Relaxed structures: Ti2W2C3

Films of Ti2W2C3 with (001) faces were cut to different thicknesses. Each has the bulk's composition, and bare surfaces. Indices refer to the conventional cell of the ordered crystal (C2/m). The in-plane lattice was held at the bulk's, and all atoms relaxed.

The (001) surface of Ti2W2C3 (C2/m), 5.1 Å film, relaxed in r2SCAN:
7
Lattice="5.2544 0.0029 0 -0.8797 2.9076 0 0 0 16.7535" pbc="T T F"
W 2.499 2.343 6.678
C 1.671 0.506 6.916
Ti -0.047 1.573 7.68
C 3.416 2.621 8.377
Ti 2.505 0.758 9.074
C 0.787 1.825 9.838
W 4.334 2.898 10.075

The (001) surface of Ti2W2C3 (C2/m), 5.1 Å film, relaxed in PBEsol:
7
Lattice="5.2159 -0.0001 0 -0.8749 2.8916 0 0 0 16.7535" pbc="T T F"
W 2.477 2.328 6.674
C 1.65 0.499 6.918
Ti -0.048 1.564 7.702
C 3.39 2.604 8.377
Ti 2.486 0.752 9.052
C 0.789 1.817 9.836
W 4.303 2.88 10.079

The (001) surface of Ti2W2C3 (C2/m), 10.3 Å film, relaxed in r2SCAN:
14
Lattice="5.2544 0.0029 0 -0.8797 2.9076 0 0 0 21.8806" pbc="T T F"
W 2.622 2.38 6.625
C 1.803 0.546 6.993
Ti 0.068 1.607 7.699
C 3.49 2.643 8.336
Ti 2.607 0.789 9.086
C 0.832 1.839 9.624
W 4.367 2.908 10.214
W 1.508 2.043 11.667
C 0.667 0.202 12.256
Ti 4.148 1.255 12.794
C 2.385 2.308 13.545
Ti 1.432 0.433 14.182
C -0.304 1.495 14.887
W 3.253 2.571 15.256

The (001) surface of Ti2W2C3 (C2/m), 10.3 Å film, relaxed in PBEsol:
14
Lattice="5.2159 -0.0001 0 -0.8749 2.8916 0 0 0 21.8806" pbc="T T F"
W 2.564 2.354 6.64
C 1.749 0.529 6.997
Ti 0.028 1.587 7.729
C 3.437 2.618 8.356
Ti 2.559 0.774 9.079
C 0.803 1.821 9.635
W 4.31 2.882 10.226
W 1.518 2.038 11.654
C 0.684 0.207 12.246
Ti 4.144 1.254 12.801
C 2.391 2.302 13.525
Ti 1.459 0.442 14.152
C -0.261 1.499 14.884
W 3.264 2.566 15.241

The (001) surface of Ti2W2C3 (C2/m), 15.4 Å film, relaxed in r2SCAN:
21
Lattice="5.2544 0.0029 0 -0.8797 2.9076 0 0 0 27.0076" pbc="T T F"
W 2.629 2.382 6.609
C 1.808 0.547 6.984
Ti 0.067 1.607 7.684
C 3.489 2.642 8.324
Ti 2.6 0.787 9.069
C 0.828 1.837 9.609
W 4.36 2.906 10.206
W 1.559 2.058 11.625
C 0.746 0.226 12.232
Ti 4.23 1.28 12.857
C 2.458 2.331 13.504
Ti 1.566 0.474 14.151
C -0.204 1.525 14.775
W 3.358 2.603 15.383
W 0.556 1.755 16.802
C 4.088 2.824 17.399
Ti 3.196 0.967 17.939
C 1.427 2.019 18.683
Ti 0.474 0.144 19.324
C 3.988 1.207 20.024
W 2.287 2.279 20.398

The (001) surface of Ti2W2C3 (C2/m), 15.4 Å film, relaxed in PBEsol:
21
Lattice="5.2159 -0.0001 0 -0.8749 2.8916 0 0 0 27.0076" pbc="T T F"
W 2.567 2.355 6.637
C 1.75 0.529 7.004
Ti 0.02 1.584 7.726
C 3.43 2.616 8.358
Ti 2.549 0.771 9.076
C 0.795 1.819 9.631
W 4.301 2.879 10.23
W 1.545 2.046 11.629
C 0.732 0.222 12.239
Ti 4.196 1.27 12.864
C 2.439 2.316 13.504
Ti 1.556 0.471 14.143
C -0.196 1.519 14.769
W 3.333 2.587 15.378
W 0.576 1.753 16.778
C 4.082 2.813 17.377
Ti 3.204 0.969 17.932
C 1.447 2.016 18.65
Ti 0.516 0.156 19.282
C 4.003 1.211 20.004
W 2.311 2.277 20.371
